Relaxed structures from a DFT study of Hf on Si's site at the extrinsic stacking fault on (111) in SiC (F-43m)

They can include metastable forms and reference structures, such as a clean host or a free molecule. Learned potentials proposed many of the starting structures, and made any amorphous part.

A guest at one site (C120HfSi119), relaxed in r2SCAN:
240
Lattice="9.2414 -5.3355 0 0 10.671 0 0 0 25.1666" pbc="T T T"
C 4.622 -2.668 1.879
C 7.702 -2.668 1.879
C 0.001 0 1.879
C 3.08 0 1.879
C 6.161 0 1.878
C 1.54 2.667 1.879
C 4.621 2.667 1.879
C 7.702 2.668 1.879
C 0.001 5.336 1.879
C 3.081 5.335 1.878
C 6.162 5.335 1.879
C 1.541 8.004 1.879
Si 6.162 -3.558 2.505
Si 1.54 -0.889 2.506
Si 4.621 -0.889 2.503
Si 7.702 -0.889 2.503
Si 0.001 1.778 2.506
Si 3.08 1.778 2.505
Si 6.162 1.779 2.503
Si 1.541 4.446 2.503
Si 4.621 4.446 2.503
Si 7.702 4.446 2.506
Si 0.001 7.115 2.505
Si 3.081 7.114 2.503
C 6.163 -3.558 4.393
C 1.54 -0.889 4.393
C 4.621 -0.889 4.389
C 7.702 -0.89 4.389
C 0.001 1.778 4.393
C 3.08 1.778 4.393
C 6.162 1.779 4.389
C 1.541 4.446 4.389
C 4.622 4.447 4.389
C 7.702 4.446 4.393
C 0.001 7.116 4.393
C 3.08 7.114 4.389
Si 7.704 -4.447 5.022
Si 3.081 -1.779 5.016
Si 6.16 -1.778 5.015
Si 1.539 0.888 5.021
Si 4.622 0.89 5.015
Si 7.702 0.888 5.015
Si 0.001 3.557 5.016
Si 3.082 3.558 5.015
Si 6.161 3.557 5.016
Si 1.541 6.223 5.015
Si 4.62 6.226 5.015
Si 0.001 8.895 5.021
C 7.703 -4.447 6.913
C 3.081 -1.779 6.902
C 6.158 -1.777 6.899
C 1.539 0.888 6.913
C 4.624 0.892 6.899
C 7.702 0.885 6.899
C 0.001 3.557 6.902
C 3.085 3.558 6.899
C 6.162 3.557 6.902
C 1.54 6.221 6.899
C 4.618 6.227 6.899
C 0.001 8.894 6.913
Si 4.62 -2.667 7.53
Si 7.697 -2.663 7.524
Si 3.088 0.002 7.524
Si 6.162 0 7.528
Si 1.546 2.672 7.524
Si 4.622 2.668 7.53
Si 7.7 2.661 7.524
Si 0.001 5.334 7.53
Si 3.081 5.336 7.528
Si 6.155 5.338 7.524
Si 1.542 7.996 7.524
Si 0.001 0 7.552
C 4.621 -2.667 9.419
C 7.69 -2.657 9.404
C 3.096 0.005 9.404
C 6.161 0 9.413
C 1.552 2.679 9.404
C 4.622 2.668 9.419
C 7.698 2.652 9.404
C 0.001 5.335 9.419
C 3.081 5.336 9.413
C 6.146 5.34 9.404
C 1.545 7.988 9.404
C 0.001 0 9.471
Si 6.161 -3.557 10.047
Si 1.586 -0.915 10.03
Si 0.001 1.831 10.03
Si 3.081 1.779 10.047
Si 7.656 4.42 10.03
Si 0.001 7.114 10.047
Si 4.63 -0.89 10.052
Si 7.698 -0.881 10.052
Si 6.156 1.772 10.052
Si 4.613 4.445 10.052
Si 1.544 4.454 10.052
Si 3.086 7.107 10.052
C 6.168 -3.561 11.944
C 1.727 -0.997 11.875
C 4.657 -0.897 11.948
C 7.691 -0.854 11.948
C 3.074 1.775 11.944
C 6.137 1.752 11.948
C 0.001 1.994 11.875
C 7.515 4.339 11.875
C 4.586 4.438 11.948
C 1.551 4.481 11.948
C 0.001 7.122 11.944
C 3.106 7.087 11.948
Hf 0 0 12.509
Si 4.628 -2.672 12.574
Si 7.688 -2.621 12.57
Si 3.129 -0.011 12.57
Si 6.161 0 12.58
Si 7.668 2.632 12.57
Si 1.555 2.715 12.57
Si 4.615 2.664 12.574
Si 0.001 5.343 12.574
Si 3.081 5.336 12.58
Si 6.114 5.324 12.57
Si 1.574 7.968 12.57
C 4.622 -2.668 14.463
C 7.701 -2.665 14.463
C 3.084 0 14.463
C 6.161 0 14.468
C 1.542 2.671 14.463
C 4.62 2.667 14.463
C 7.7 2.666 14.463
C 0 5.337 14.463
C 3.081 5.336 14.468
C 6.159 5.335 14.463
C 1.542 8.001 14.463
C 0 0 14.621
Si 7.691 -4.44 15.126
Si 3.082 -1.779 15.098
Si 6.16 -1.777 15.101
Si 1.551 0.896 15.126
Si 4.623 0.89 15.101
Si 7.701 0.887 15.101
Si 0 3.558 15.098
Si 3.082 3.559 15.101
Si 6.16 3.557 15.098
Si 1.542 6.223 15.101
Si 4.619 6.225 15.101
Si 0 8.88 15.126
C 7.688 -4.438 17.014
C 3.079 -1.778 16.993
C 6.16 -1.777 16.993
C 1.554 0.897 17.014
C 4.623 0.89 16.993
C 7.701 0.887 16.993
C 0 3.555 16.993
C 3.083 3.558 16.993
C 6.163 3.558 16.993
C 1.541 6.223 16.993
C 4.619 6.226 16.993
C 0 8.877 17.014
Si 4.62 -2.667 17.619
Si 7.698 -2.664 17.626
Si 0 0 17.615
Si 3.086 0.001 17.626
Si 6.161 0 17.619
Si 1.544 2.672 17.626
Si 4.622 2.669 17.619
Si 7.7 2.663 17.626
Si 0 5.334 17.619
Si 3.081 5.336 17.619
Si 6.156 5.336 17.626
Si 1.543 7.999 17.626
C 4.622 -2.668 19.506
C 7.702 -2.665 19.51
C 0 0 19.505
C 3.083 -0.001 19.51
C 6.161 0 19.506
C 1.541 2.671 19.51
C 4.621 2.668 19.506
C 7.699 2.666 19.51
C 0 5.336 19.506
C 3.081 5.336 19.506
C 6.159 5.334 19.51
C 1.543 8.002 19.51
Si 6.161 -3.557 20.134
Si 1.541 -0.889 20.133
Si 4.622 -0.89 20.135
Si 7.702 -0.888 20.135
Si 0 1.779 20.133
Si 3.081 1.779 20.134
Si 6.16 1.778 20.135
Si 1.54 4.448 20.135
Si 4.62 4.445 20.135
Si 7.701 4.446 20.133
Si 0 7.114 20.134
Si 3.082 7.113 20.135
C 6.161 -3.557 22.02
C 1.541 -0.889 22.02
C 4.622 -0.89 22.021
C 7.702 -0.888 22.021
C 0 1.779 22.02
C 3.081 1.779 22.02
C 6.16 1.778 22.021
C 1.541 4.447 22.021
C 4.62 4.446 22.021
C 7.701 4.446 22.02
C 0 7.114 22.02
C 3.082 7.114 22.021
Si 7.702 -4.446 22.646
Si 3.081 -1.779 22.646
Si 6.162 -1.779 22.647
Si 1.54 0.889 22.646
Si 4.621 0.889 22.647
Si 7.701 0.89 22.647
Si 0 3.557 22.646
Si 3.08 3.557 22.647
Si 6.161 3.557 22.646
Si 1.541 6.225 22.647
Si 4.622 6.224 22.647
Si 0 8.893 22.646
C 7.702 -4.446 24.533
C 3.081 -1.779 24.533
C 6.162 -1.779 24.533
C 1.541 0.889 24.533
C 4.621 0.889 24.533
C 7.702 0.89 24.533
C 0 3.557 24.533
C 3.08 3.557 24.533
C 6.161 3.557 24.533
C 1.541 6.225 24.533
C 4.622 6.224 24.533
C 0 8.893 24.533
Si 4.622 -2.668 25.159
Si 7.702 -2.668 25.159
Si 0 0 25.159
Si 3.081 0 25.159
Si 6.161 0 25.158
Si 1.54 2.667 25.159
Si 4.621 2.667 25.159
Si 7.702 2.668 25.159
Si 0 5.336 25.159
Si 3.081 5.336 25.158
Si 6.162 5.335 25.159
Si 1.541 8.004 25.159

A guest at one site (C120HfSi119), relaxed in r2SCAN:
240
Lattice="9.2414 -5.3355 0 0 10.671 0 0 0 25.1666" pbc="T T T"
C 4.622 -2.668 1.881
C 7.703 -2.668 1.882
C 0.001 0 1.882
C 3.081 0 1.882
C 6.162 0 1.881
C 1.541 2.668 1.882
C 4.621 2.667 1.882
C 7.701 2.668 1.881
C 0.001 5.336 1.881
C 3.081 5.336 1.881
C 6.161 5.335 1.881
C 1.541 8.004 1.882
Si 6.162 -3.557 2.507
Si 1.541 -0.889 2.508
Si 4.622 -0.889 2.507
Si 7.702 -0.889 2.507
Si 0.001 1.779 2.508
Si 3.081 1.779 2.508
Si 6.161 1.778 2.507
Si 1.541 4.447 2.507
Si 4.621 4.446 2.507
Si 7.702 4.446 2.507
Si 0.001 7.115 2.507
Si 3.081 7.115 2.507
C 6.162 -3.557 4.392
C 1.541 -0.889 4.394
C 4.622 -0.889 4.393
C 7.702 -0.889 4.392
C 0.001 1.778 4.394
C 3.081 1.778 4.394
C 6.161 1.778 4.392
C 1.541 4.447 4.393
C 4.621 4.446 4.392
C 7.702 4.446 4.393
C 0.001 7.115 4.392
C 3.081 7.115 4.392
Si 7.702 -4.446 5.019
Si 3.081 -1.778 5.019
Si 6.162 -1.779 5.018
Si 1.541 0.889 5.02
Si 4.621 0.889 5.019
Si 7.702 0.889 5.016
Si 0.001 3.557 5.019
Si 3.081 3.557 5.019
Si 6.161 3.557 5.018
Si 1.541 6.226 5.018
Si 4.621 6.225 5.016
Si 0.001 8.893 5.019
C 7.701 -4.446 6.905
C 3.081 -1.779 6.905
C 6.162 -1.779 6.904
C 1.541 0.889 6.907
C 4.621 0.889 6.905
C 7.702 0.889 6.9
C 0.001 3.557 6.905
C 3.081 3.557 6.905
C 6.161 3.557 6.904
C 1.541 6.226 6.904
C 4.621 6.225 6.9
C 0 8.892 6.905
Si 7.702 -2.668 7.531
Si 0 0 7.532
Si 3.081 0 7.532
Si 6.164 0 7.528
Si 1.541 2.668 7.532
Si 4.621 2.668 7.531
Si 7.701 2.666 7.528
Si -0.001 5.337 7.528
Si 3.082 5.337 7.528
Si 6.159 5.336 7.528
Si 1.541 8.003 7.531
Si 4.622 8.001 7.528
C 7.702 -2.668 9.417
C 3.083 -0.001 9.418
C 6.166 0 9.411
C 9.239 0.004 9.411
C 1.541 2.67 9.418
C 4.621 2.668 9.417
C 7.699 2.663 9.411
C 3.083 5.339 9.411
C 6.157 5.336 9.411
C 9.239 5.334 9.418
C 1.541 8.004 9.417
C 4.623 7.999 9.411
Si 1.541 -0.89 10.048
Si 4.631 -0.895 10.036
Si 7.704 -0.889 10.048
Si 0 1.779 10.048
Si 3.081 1.779 10.048
Si 6.16 1.776 10.048
Si 9.24 1.781 10.048
Si 4.618 4.446 10.048
Si 7.692 4.44 10.036
Si 1.541 4.458 10.036
Si 3.082 7.116 10.048
Si 6.163 7.112 10.048
C 1.54 -0.888 11.943
C 4.643 -0.902 11.915
C 7.708 -0.891 11.942
C 0.001 1.778 11.944
C 3.079 1.778 11.944
C 6.156 1.773 11.942
C 9.239 1.785 11.942
C 4.614 4.445 11.942
C 7.679 4.433 11.916
C 1.54 4.472 11.916
C 3.083 7.121 11.942
C 6.166 7.108 11.942
Si 3.111 -0.018 12.54
Si 1.54 2.703 12.54
Si 9.211 5.318 12.54
Si 4.63 -2.672 12.567
Si 7.704 -2.67 12.571
Si 6.169 -0.006 12.567
Si 4.618 2.666 12.571
Si 7.692 2.663 12.567
Si 0.001 5.345 12.567
Si 3.08 5.345 12.567
Si 6.153 5.33 12.567
Si 1.54 8.006 12.571
C 3.245 -0.095 14.392
C 1.54 2.858 14.392
C 9.077 5.24 14.392
C 7.708 -2.672 14.461
C 6.193 -0.01 14.457
C 9.234 0.033 14.457
C 7.677 2.645 14.457
C 4.614 2.663 14.461
C 6.129 5.325 14.457
C 3.088 5.368 14.457
C 1.54 8.011 14.461
C 4.645 7.98 14.457
Si 6.169 -1.783 15.093
Si 9.234 -1.734 15.087
Hf 1.54 0.889 15.093
Si 4.663 0.873 15.087
Si 7.701 0.889 15.094
Si 9.207 3.528 15.087
Si 3.088 3.601 15.087
Si 6.153 3.552 15.093
Si 1.54 6.234 15.093
Si 4.621 6.225 15.094
Si 7.659 6.209 15.087
Si 3.115 8.863 15.087
C 3.085 -1.778 16.99
C 6.163 -1.78 16.988
C 4.623 0.885 16.99
C 7.701 0.889 16.99
C 0.003 3.561 16.99
C 3.078 3.56 16.99
C 6.159 3.556 16.988
C 9.237 3.557 16.99
C 1.54 6.227 16.988
C 4.621 6.225 16.99
C 7.699 6.221 16.99
C 1.54 0.889 17.179
Si 4.625 -2.669 17.619
Si 7.703 -2.669 17.614
Si 6.164 -0.003 17.619
Si 4.62 2.667 17.614
Si 7.698 2.666 17.619
Si 0.001 5.339 17.619
Si 3.08 5.339 17.619
Si 6.158 5.333 17.619
Si 1.54 8.005 17.614
Si 3.098 -0.01 17.66
Si 1.54 2.687 17.66
Si 9.225 5.326 17.66
C 4.624 -2.668 19.507
C 7.704 -2.669 19.503
C 3.096 -0.009 19.537
C 6.164 -0.003 19.507
C 1.541 2.686 19.537
C 4.619 2.667 19.503
C 7.698 2.667 19.507
C 0.001 5.339 19.507
C 3.08 5.339 19.507
C 6.159 5.333 19.507
C 9.226 5.327 19.537
C 1.541 8.006 19.503
Si 6.163 -3.559 20.133
Si 9.24 -3.556 20.144
Si 4.631 -0.895 20.149
Si 7.704 -0.89 20.133
Si 3.082 1.779 20.144
Si 6.16 1.776 20.133
Si 4.618 4.446 20.133
Si 7.692 4.441 20.149
Si 1.541 4.457 20.149
Si 0 7.117 20.133
Si 3.082 7.117 20.133
Si 1.541 9.78 20.144
C 6.163 -3.558 22.021
C 1.541 -0.89 22.028
C 4.627 -0.893 22.031
C 7.703 -0.89 22.021
C 0 1.779 22.028
C 3.082 1.779 22.028
C 6.16 1.778 22.021
C 4.62 4.446 22.021
C 7.696 4.443 22.031
C 1.541 4.453 22.031
C 0 7.116 22.021
C 3.081 7.116 22.021
Si 7.702 0.889 22.647
Si 4.621 6.225 22.647
Si 3.083 -1.779 22.652
Si 6.165 -1.781 22.652
Si 1.541 0.889 22.652
Si 4.622 0.888 22.652
Si 0.001 3.559 22.652
Si 3.08 3.559 22.652
Si 6.158 3.555 22.652
Si 9.24 3.557 22.652
Si 1.541 6.229 22.652
Si 7.701 6.224 22.652
C 7.701 -4.447 24.537
C 3.082 -1.779 24.537
C 6.164 -1.78 24.537
C 1.541 0.889 24.537
C 4.622 0.889 24.537
C 7.702 0.889 24.534
C 0.001 3.558 24.537
C 3.081 3.558 24.537
C 6.159 3.556 24.537
C 1.541 6.228 24.537
C 4.621 6.225 24.534
C 0 8.892 24.537
Si 4.622 -2.668 25.162
Si 7.703 -2.668 25.163
Si 0.001 0 25.163
Si 3.082 0 25.163
Si 6.162 0 25.162
Si 1.541 2.668 25.163
Si 4.62 2.667 25.163
Si 7.701 2.668 25.162
Si 0.001 5.337 25.162
Si 3.081 5.337 25.162
Si 6.161 5.335 25.162
Si 1.541 8.005 25.163

A guest at one site (C120HfSi119), relaxed in r2SCAN:
240
Lattice="9.2414 -5.3355 0 0 10.671 0 0 0 25.1666" pbc="T T T"
C 7.701 -2.668 1.875
C 0.002 0 1.871
C 3.08 -0.001 1.874
C 6.159 0 1.871
C 1.54 2.667 1.874
C 4.62 2.667 1.874
C 7.702 2.667 1.875
C -0.001 5.335 1.875
C 3.08 5.333 1.871
C 6.162 5.335 1.875
C 1.54 8.002 1.875
C 4.621 8.002 1.875
Si 6.161 -3.558 2.503
Si 1.54 -0.89 2.499
Si 4.621 -0.89 2.499
Si 7.698 -0.888 2.498
Si 0 1.778 2.499
Si 3.08 1.778 2.501
Si 6.161 1.778 2.499
Si 1.54 4.445 2.499
Si 4.621 4.445 2.499
Si 7.705 4.448 2.498
Si 0 7.113 2.503
Si 3.08 7.109 2.498
C 6.161 -3.558 4.391
C 1.542 -0.891 4.385
C 4.619 -0.891 4.385
C 7.694 -0.886 4.381
C 0 1.779 4.385
C 3.08 1.778 4.388
C 6.161 1.779 4.385
C 1.539 4.445 4.385
C 4.622 4.445 4.385
C 7.709 4.45 4.381
C 0 7.113 4.391
C 3.08 7.105 4.381
Si 7.704 -4.445 5.015
Si 6.158 -1.778 5.015
Si 9.232 -1.773 5.001
Si 1.54 0.889 5.013
Si 4.621 0.889 5.013
Si 7.698 0.891 5.015
Si 3.081 3.557 5.013
Si 6.171 3.562 5.001
Si 1.54 6.221 5.015
Si 4.621 6.221 5.015
Si 0.003 8.893 5.015
Si 3.08 8.881 5.001
C 7.706 -4.442 6.904
C 6.154 -1.777 6.904
C 9.22 -1.767 6.876
C 1.541 0.889 6.903
C 4.62 0.889 6.903
C 7.696 0.893 6.904
C 3.08 3.555 6.903
C 6.182 3.569 6.876
C 1.539 6.217 6.904
C 4.622 6.217 6.904
C 0.007 8.894 6.904
C 3.08 8.867 6.876
Si 7.693 -2.663 7.529
Si 0.003 0.001 7.534
Si 3.081 -0.035 7.502
Si 6.158 0.001 7.534
Si 9.233 0.003 7.529
Si 1.51 2.685 7.502
Si 4.651 2.685 7.502
Si 7.709 2.673 7.529
Si 3.08 5.331 7.534
Si 6.17 5.339 7.529
Si 1.541 7.993 7.529
Si 4.62 7.993 7.529
C 7.67 -2.658 9.42
C 3.08 -0.189 9.354
C 0.007 0.004 9.425
C 6.154 0.004 9.425
C 9.217 0.022 9.42
C 7.733 2.677 9.42
C 1.377 2.762 9.354
C 4.784 2.762 9.354
C 3.08 5.327 9.425
C 6.185 5.357 9.42
C 1.533 7.97 9.42
C 4.628 7.97 9.42
Si 9.199 -3.542 10.05
Si 4.629 -0.934 10.05
Si 6.203 1.794 10.05
Si 1.506 4.475 10.05
Si 4.655 4.475 10.05
Si 1.533 9.737 10.05
Si 6.161 -3.558 10.056
Si 7.693 -0.885 10.056
Hf 3.081 1.778 10.057
Si 7.709 4.45 10.056
Si 0 7.113 10.056
Si 3.081 7.104 10.056
C 6.161 -3.558 11.953
C 9.24 -3.554 11.953
C 4.618 -0.893 11.953
C 7.7 -0.889 11.951
C 6.163 1.782 11.953
C 1.536 4.445 11.953
C 4.625 4.445 11.953
C 7.703 4.447 11.951
C 0 7.114 11.953
C 3.081 7.112 11.951
C 1.543 9.778 11.953
C 3.081 1.778 12.142
Si 7.698 -2.666 12.581
Si 0.001 0 12.576
Si 3.081 -0.02 12.622
Si 6.16 0 12.576
Si 9.238 0.001 12.581
Si 1.524 2.677 12.622
Si 4.638 2.677 12.622
Si 7.704 2.67 12.581
Si 3.08 5.334 12.576
Si 6.165 5.336 12.581
Si 1.541 7.999 12.581
Si 4.62 7.999 12.581
C 7.699 -2.666 14.469
C 0.002 0 14.466
C 3.081 -0.018 14.499
C 6.159 0 14.466
C 9.238 0 14.469
C 1.525 2.676 14.499
C 4.636 2.676 14.499
C 7.703 2.67 14.469
C 3.081 5.333 14.466
C 6.164 5.336 14.469
C 1.541 8 14.469
C 4.62 8 14.469
Si 7.703 -4.445 15.1
Si 6.158 -1.779 15.1
Si 9.232 -1.774 15.115
Si 1.539 0.888 15.11
Si 4.622 0.888 15.11
Si 7.7 0.891 15.1
Si 3.081 3.558 15.11
Si 6.171 3.562 15.115
Si 1.539 6.222 15.1
Si 4.622 6.222 15.1
Si 0.003 8.892 15.1
Si 3.081 8.881 15.115
C 7.702 -4.445 16.993
C 6.159 -1.779 16.993
C 9.236 -1.776 17.003
C 1.54 0.888 17
C 4.622 0.888 17
C 7.7 0.89 16.993
C 3.081 3.557 17
C 6.166 3.559 17.003
C 1.54 6.222 16.993
C 4.622 6.222 16.993
C 0.002 8.892 16.993
C 3.081 8.886 17.003
Si 7.699 -2.668 17.622
Si 0 -0.001 17.62
Si 3.081 -0.003 17.621
Si 6.161 -0.001 17.62
Si 9.24 0.001 17.622
Si 1.538 2.668 17.621
Si 4.623 2.668 17.621
Si 7.704 2.668 17.622
Si 3.081 5.335 17.62
Si 6.163 5.337 17.622
Si 1.54 8 17.622
Si 4.621 8 17.622
C 7.7 -2.669 19.507
C 3.081 -0.001 19.506
C 6.162 -0.001 19.506
C 1.54 2.667 19.506
C 4.621 2.667 19.506
C 7.702 2.667 19.507
C 0 5.336 19.507
C 3.081 5.335 19.506
C 6.161 5.336 19.507
C 1.539 8.002 19.507
C 4.622 8.002 19.507
C -0.001 10.67 19.506
Si 6.161 -3.558 20.134
Si 4.621 -0.89 20.132
Si 7.701 -0.89 20.133
Si 0 1.778 20.132
Si 3.081 1.778 20.131
Si 6.161 1.778 20.132
Si 1.54 4.446 20.132
Si 4.621 4.446 20.132
Si 7.701 4.445 20.133
Si 0 7.113 20.134
Si 3.081 7.113 20.133
Si 1.54 9.781 20.132
C 6.161 -3.558 22.019
C 1.54 -0.89 22.018
C 4.621 -0.89 22.018
C 7.701 -0.89 22.018
C 0 1.778 22.018
C 3.08 1.778 22.017
C 6.161 1.778 22.018
C 1.54 4.446 22.018
C 4.621 4.446 22.018
C 7.701 4.445 22.018
C 0 7.113 22.019
C 3.08 7.113 22.018
Si 7.701 -4.447 22.644
Si 3.08 -1.779 22.644
Si 6.161 -1.779 22.644
Si 1.54 0.889 22.643
Si 4.621 0.889 22.643
Si 7.701 0.888 22.644
Si 0 3.556 22.644
Si 3.08 3.556 22.643
Si 6.161 3.556 22.644
Si 1.54 6.224 22.644
Si 4.621 6.224 22.644
Si 0 8.892 22.644
C 7.701 -4.447 24.53
C 3.08 -1.779 24.53
C 6.161 -1.779 24.53
C 1.541 0.889 24.528
C 4.62 0.889 24.528
C 7.701 0.889 24.53
C 0 3.556 24.53
C 3.08 3.556 24.528
C 6.161 3.556 24.53
C 1.54 6.224 24.53
C 4.621 6.224 24.53
C 0 8.892 24.53
Si 4.621 -2.669 25.156
Si 7.701 -2.669 25.156
Si 0.001 0 25.154
Si 3.08 -0.001 25.155
Si 6.16 0 25.154
Si 1.54 2.667 25.155
Si 4.62 2.667 25.155
Si 7.701 2.667 25.156
Si 0 5.335 25.156
Si 3.08 5.334 25.154
Si 6.161 5.335 25.156
Si 1.54 8.002 25.156

A guest at one site (C120HfSi119), relaxed in r2SCAN:
240
Lattice="9.2414 -5.3355 0 0 10.671 0 0 0 25.1666" pbc="T T T"
Si 4.623 -2.669 0
Si 7.701 -2.667 -0.001
Si 0 0 -0.002
Si 3.081 -0.001 -0.001
Si 1.539 2.669 -0.001
Si 4.618 2.666 0
Si 7.7 2.668 -0.001
Si 0 5.339 0
Si 6.16 5.334 -0.001
Si 1.541 8.003 -0.001
C 4.622 -2.669 1.885
C 7.701 -2.667 1.885
C 0 0 1.885
C 3.08 0 1.885
C 6.161 0 1.883
C 1.54 2.668 1.885
C 4.619 2.667 1.885
C 7.7 2.668 1.885
C 0 5.338 1.885
C 3.08 5.336 1.883
C 6.16 5.335 1.885
C 1.54 8.003 1.885
Si 6.161 -3.557 2.512
Si 1.54 -0.889 2.511
Si 4.621 -0.89 2.51
Si 7.701 -0.888 2.51
Si 0 1.779 2.511
Si 3.079 1.778 2.512
Si 6.16 1.778 2.51
Si 1.54 4.447 2.51
Si 4.62 4.446 2.51
Si 7.701 4.446 2.511
Si 0 7.115 2.512
Si 3.081 7.114 2.51
C 6.161 -3.557 4.397
C 1.54 -0.889 4.397
C 4.621 -0.889 4.396
C 7.701 -0.888 4.396
C 0 1.779 4.397
C 3.079 1.778 4.397
C 6.16 1.779 4.396
C 1.54 4.447 4.396
C 4.62 4.446 4.396
C 7.701 4.447 4.397
C 0 7.115 4.397
C 3.081 7.114 4.396
Si 7.701 -4.446 5.024
Si 3.08 -1.778 5.022
Si 6.161 -1.778 5.022
Si 1.54 0.889 5.024
Si 4.62 0.889 5.022
Si 7.701 0.89 5.022
Si 0 3.557 5.022
Si 3.08 3.557 5.022
Si 6.16 3.557 5.022
Si 1.54 6.226 5.022
Si 4.621 6.225 5.022
Si 0 8.893 5.024
C 7.701 -4.446 6.91
C 3.08 -1.778 6.909
C 6.161 -1.779 6.909
C 1.539 0.889 6.91
C 4.62 0.889 6.909
C 7.701 0.89 6.909
C 0 3.557 6.909
C 3.079 3.557 6.909
C 6.16 3.557 6.909
C 1.54 6.226 6.909
C 4.621 6.224 6.909
C 0 8.893 6.91
Si 4.621 -2.668 7.533
Si 7.702 -2.668 7.536
Si 0 0 7.537
Si 3.08 0 7.536
Si 6.161 0 7.533
Si 1.539 2.668 7.536
Si 4.62 2.668 7.533
Si 7.701 2.669 7.536
Si 0 5.336 7.533
Si 3.08 5.336 7.533
Si 6.161 5.335 7.536
Si 1.54 8.004 7.536
C 4.621 -2.668 9.418
C 7.702 -2.668 9.422
C 0 0 9.423
C 3.08 -0.001 9.422
C 6.161 0 9.417
C 1.539 2.668 9.422
C 4.62 2.667 9.418
C 7.701 2.669 9.422
C 0 5.336 9.418
C 3.08 5.335 9.417
C 6.161 5.335 9.422
C 1.54 8.004 9.422
Si 4.622 -0.891 10.049
Si 7.701 -0.887 10.049
Si 6.159 1.778 10.049
Si 1.54 4.448 10.049
Si 4.619 4.445 10.049
Si 3.082 7.113 10.049
Si 6.16 -3.557 10.051
Si 1.538 -0.888 10.056
Si 0 1.777 10.056
Si 3.08 1.779 10.051
Si 7.703 4.447 10.056
Si 0 7.114 10.051
C 6.161 -3.557 11.942
C 4.624 -0.892 11.938
C 7.702 -0.885 11.938
C 3.08 1.778 11.942
C 6.157 1.777 11.938
C 4.617 4.443 11.938
C 1.539 4.45 11.938
C 0 7.114 11.942
C 3.084 7.112 11.938
C 1.539 -0.889 11.952
C 0 1.776 11.952
C 7.703 4.447 11.952
Si 4.622 -2.669 12.568
Si 7.7 -2.661 12.562
Si 0 0 12.59
Si 3.087 -0.003 12.562
Si 6.161 0 12.565
Si 1.542 2.674 12.562
Si 4.619 2.667 12.568
Si 7.696 2.663 12.562
Si 0 5.337 12.568
Si 3.08 5.335 12.565
Si 6.154 5.333 12.562
Si 1.545 7.998 12.562
C 7.697 -2.653 14.441
C 3.096 -0.005 14.441
C 6.161 -0.001 14.45
C 1.544 2.683 14.441
C 7.69 2.656 14.441
C 3.08 5.335 14.45
C 6.146 5.33 14.441
C 1.552 7.992 14.441
C 4.621 -2.669 14.456
C 0 0 14.507
C 4.62 2.667 14.456
C 0 5.336 14.456
Si 7.656 -4.421 15.067
Si 3.081 -1.779 15.084
Si 6.156 -1.772 15.09
Si 1.586 0.915 15.067
Si 4.629 0.89 15.09
Si 7.698 0.881 15.09
Si 0 3.557 15.084
Si 3.086 3.564 15.09
Si 6.161 3.556 15.084
Si 1.544 6.216 15.09
Si 4.612 6.225 15.09
Si 0 8.84 15.067
C 7.515 -4.34 16.913
C 1.726 0.996 16.913
C 0 8.677 16.913
C 3.074 -1.775 16.981
C 6.136 -1.752 16.985
C 4.656 0.897 16.985
C 7.691 0.854 16.985
C 0 3.549 16.981
C 3.105 3.583 16.985
C 6.168 3.56 16.981
C 1.551 6.189 16.985
C 4.585 6.232 16.985
Hf 0 -0.001 17.547
Si 4.614 -2.665 17.611
Si 7.668 -2.633 17.608
Si 3.128 0.01 17.608
Si 6.161 -0.001 17.619
Si 7.687 2.621 17.608
Si 1.574 2.703 17.608
Si 4.627 2.671 17.611
Si 0 5.327 17.611
Si 3.081 5.335 17.619
Si 6.114 5.346 17.608
Si 1.554 7.956 17.608
C 4.62 -2.668 19.501
C 7.7 -2.666 19.501
C 3.083 -0.001 19.501
C 6.161 -0.001 19.507
C 1.541 2.67 19.501
C 4.622 2.668 19.501
C 7.7 2.665 19.501
C 0 5.334 19.501
C 3.081 5.335 19.508
C 6.158 5.335 19.501
C 1.542 8 19.501
C 0 -0.001 19.659
Si 6.16 -3.557 20.13
Si 4.622 -0.891 20.135
Si 7.701 -0.888 20.135
Si 3.081 1.779 20.13
Si 6.159 1.777 20.135
Si 1.54 4.448 20.135
Si 4.619 4.445 20.135
Si 0 7.112 20.13
Si 3.082 7.113 20.135
Si 1.55 -0.896 20.161
Si 0 1.79 20.161
Si 7.691 4.44 20.161
C 6.162 -3.558 22.019
C 1.554 -0.897 22.044
C 4.622 -0.891 22.023
C 7.702 -0.887 22.023
C 0 1.794 22.044
C 3.08 1.778 22.019
C 6.158 1.778 22.023
C 1.539 4.448 22.023
C 4.619 4.444 22.023
C 7.687 4.438 22.044
C 0 7.115 22.019
C 3.083 7.113 22.023
Si 6.163 -1.779 22.648
Si 4.619 0.888 22.648
Si 7.7 0.891 22.648
Si 3.078 3.556 22.648
Si 1.541 6.226 22.648
Si 4.622 6.223 22.648
Si 7.7 -4.446 22.654
Si 3.087 -1.783 22.66
Si 1.541 0.89 22.654
Si 0 3.565 22.66
Si 6.154 3.553 22.66
Si 0 8.891 22.654
C 7.7 -4.446 24.54
C 3.085 -1.781 24.544
C 6.162 -1.779 24.536
C 1.541 0.89 24.54
C 4.619 0.888 24.536
C 7.701 0.89 24.536
C 0 3.562 24.544
C 3.079 3.556 24.536
C 6.156 3.554 24.544
C 1.54 6.226 24.536
C 4.621 6.224 24.536
C 0 8.892 24.54
Si 6.161 0 25.162
Si 3.08 5.336 25.162
